Relaxed structures from a DFT study of an interstitial O2 molecule in amorphous In-Ga-Zn oxide (In:Ga:Zn = 1:1:2)

They can include metastable forms and reference structures, such as a clean host or a free molecule. Learned potentials proposed many of the starting structures, and made any amorphous part.

A periodic cell (Ga18In18O92Zn36, charge -2), relaxed in HSE06:
164
Lattice="12.7258 0 0 0 12.7258 0 0 0 12.7258" pbc="T T T"
In 6.609 6.088 0.039
In 3.568 2.135 0.052
Zn 10.776 7.34 0.094
O 4.338 4.029 0.195
Ga 0.677 8.904 0.258
Zn 6.213 10.255 0.337
O 12.513 1.079 0.423
O 9.917 2.52 0.409
O 9.85 12.315 0.443
Zn 0.74 5.614 0.522
O 7.585 7.873 0.545
O 12.402 10.408 0.739
O 12.566 7.38 0.943
O 2.308 8.469 0.879
Ga 8.293 3.193 0.99
O 6.993 1.907 1.09
In 1.035 12.146 1.076
O 6.604 11.999 1.183
O 12.244 4.352 1.314
O 2.357 1.118 1.38
O 2.533 5.497 1.499
Zn 10.735 0.92 1.656
Zn 0.335 2.565 1.75
O 9.527 9.762 1.653
Zn 8.436 11.595 1.718
Zn 3.5 9.612 1.834
O 5.571 5.907 1.934
Ga 4.186 4.66 2.026
Ga 8.752 8.118 1.995
O 5.46 9.684 2.04
O 10.224 6.941 2.066
Zn 10.661 4.997 2.339
Zn 2.332 7.178 2.4
O 8.899 4.131 2.481
In 11.211 10.676 2.514
O 2.389 11.03 2.472
O 4.441 2.861 2.638
Zn 6.026 1.568 2.762
Zn 12.002 7.533 2.84
Zn 3.144 0.099 2.881
O 12.715 12.112 2.947
O 11.617 1.976 3.001
In 5.694 7.73 2.958
O 9.976 12.261 3.084
Ga 5.789 11.19 3.199
O 4.953 0.088 3.274
O 3.673 8.137 3.335
O 1.435 2.883 3.43
O 7.706 7.838 3.448
O 7.551 11.298 3.551
O 11.982 9.198 3.751
O 0.937 6.841 3.86
Ga 3.227 2.975 3.995
Ga 8.05 3.805 4.047
O 3.353 4.862 3.954
O 7.306 2.116 4.102
Zn 0.215 1.028 4.204
In 0.992 4.775 4.154
O 11.546 4.845 4.158
In 1.123 10.789 4.226
Zn 10.934 2.941 4.489
Ga 8.988 11.724 4.507
O 2.006 0.072 4.574
O 5.117 10.384 4.721
O 7.044 5.053 4.848
O 5.552 7.368 5.101
Zn 4.313 5.866 5.316
O 9.252 3.201 5.377
In 7.656 6.988 5.393
In 3.986 8.807 5.397
O 1.937 9.281 5.386
O 9.535 10.282 5.478
Ga 1.309 7.545 5.632
O 3.281 2.331 5.676
Zn 10.944 5.821 5.694
O 12.426 10.932 5.738
Ga 8.051 1.782 5.831
O 12.016 1.911 5.827
O 9.735 7.273 5.798
O 8.941 0.176 5.946
In 11.27 9.182 5.85
Ga 2.983 0.539 6.055
O 1.246 4.536 6.17
O 2.92 7.041 6.386
O 12.365 7.379 6.391
Zn 5.671 11.113 6.392
Zn 6.426 4.12 6.532
O 4.657 12.723 6.555
O 6.61 2.221 6.842
O 4.697 4.806 6.84
Zn 10.64 1.102 6.894
Zn 12.68 3.336 7.033
In 2.928 3.764 7.267
O 11.062 4.601 7.336
O 4.464 9.68 7.321
O 7.497 7.528 7.43
In 9.175 11.022 7.389
Zn 0.29 11.698 7.365
O 1.929 0.042 7.454
O 7.945 4.881 7.544
O 7.131 10.598 7.514
Zn 9.354 7.731 7.747
Ga 5.402 1.166 7.756
O 9.234 2.073 7.882
O 11.232 12.313 7.885
Ga 9.422 3.908 8.028
O 10.409 9.38 7.978
Zn 11.942 6.274 8.135
Zn 6.231 8.849 8.058
Zn 3.437 6.657 8.301
O 4.007 2.162 8.409
O 1.23 2.878 8.444
In 2.924 10.25 8.495
O 0.916 10.364 8.669
In 6.758 5.924 8.926
O 5.198 7.233 8.874
O 6.348 0.315 9.014
O 3.157 4.885 9.115
O 0.746 6.105 9.109
Zn 8.086 1.12 9.2
O 10.438 6.978 9.204
O 8.931 12.014 9.193
In 2.324 1.101 9.261
Zn 6.944 11.244 9.52
O 2.945 8.417 9.637
Ga 10.704 12.308 9.626
O 3.385 11.884 9.75
Zn 4.37 3.529 9.907
O 6.116 4.191 9.899
O 9.298 4.168 9.872
Zn 10.982 8.955 9.902
O 6.633 9.318 10.009
In 1.328 4.306 10.078
O 0.67 0.328 10.303
Zn 1.375 7.42 10.348
Ga 9.572 5.891 10.468
O 10.765 1.115 10.59
O 7.869 6.642 10.621
In 4.792 8.429 10.644
In 0.677 10.934 10.638
O 11.279 10.885 10.619
Zn 7.621 3.509 10.822
O 2.838 2.57 10.859
O 7.694 1.579 11.181
O 12.612 3.295 11.238
O 0.347 8.85 11.157
Ga 12.429 1.489 11.325
Zn 8.018 8.567 11.295
O 7.459 11.739 11.422
Ga 3.798 11.691 11.528
O 1.684 5.819 11.584
O 10.001 8.661 11.609
Zn 9.392 1.001 11.927
O 10.603 5.678 11.928
O 4.911 6.845 11.924
O 4.657 10.127 11.921
O 4.741 0.489 12.137
O 7.936 10.558 12.112
O 2.061 11.358 12.16
Zn 3.439 5.703 12.316
Zn 11.132 3.893 12.353
Zn 10.157 10.523 12.351
Ga 6.62 0.52 12.506
O 7.755 4.454 12.53
